Relaxed surfaces of Ni3Te (I4/mmm)

Miller indices refer to the conventional cell with roughly a = 3.6 Å, c = 20.1 Å. A slab's termination, or an adsorbate's site, needn't be the most stable one. Unless it was free, the lattice is the bulk crystal's, which may come from another functional.

A (001) slab (12 Ni and 4 Te atoms), relaxed in RPBE:
16
Lattice="3.6088 0 0 0 3.6088 0 0 0 31.3389" pbc="T T F"
Te 0 0 5.73
Ni 1.804 0 7.511
Ni 0 1.804 7.511
Ni 0 0 9.268
Ni 1.804 1.804 9.268
Ni 1.804 0 11.024
Ni 0 1.804 11.024
Te 0 0 12.805
Te 1.804 1.804 18.534
Ni 1.804 0 20.314
Ni 0 1.804 20.314
Ni 0 0 22.071
Ni 1.804 1.804 22.071
Ni 1.804 0 23.828
Ni 0 1.804 23.828
Te 1.804 1.804 25.609

A (001) slab with H added as an adsorbate (1 H, 24 Ni and 8 Te atoms, net moment 1.3 μB), relaxed in RPBE with the first 26 atoms held:
33
Lattice="3.6088 3.6088 0 -3.6088 3.6088 0 0 0 31.3389" pbc="T T F"
Te 0 0 4.48
Te 0 3.609 4.48
Ni 0 1.804 6.261
Ni -1.804 3.609 6.261
Ni 1.804 3.609 6.261
Ni 0 5.413 6.261
Ni 0 0 8.018
Ni -1.804 1.804 8.018
Ni 1.804 1.804 8.018
Ni 0 3.609 8.018
Ni 0 1.804 9.774
Ni -1.804 3.609 9.774
Ni 1.804 3.609 9.774
Ni 0 5.413 9.774
Te 0 0 11.555
Te 0 3.609 11.555
Te -1.804 1.804 17.284
Te 1.804 1.804 17.284
Ni 0 1.804 19.064
Ni -1.804 3.609 19.064
Ni 1.804 3.609 19.064
Ni 0 5.413 19.064
Ni 0 0 20.821
Ni -1.804 1.804 20.821
Ni 1.804 1.804 20.821
Ni 0 3.609 20.821
H 0 0 22.534
Ni 0 1.82 22.625
Ni -1.788 3.609 22.625
Ni 1.788 3.609 22.625
Ni 0 5.397 22.625
Te -1.804 1.804 24.422
Te 1.804 1.804 24.422
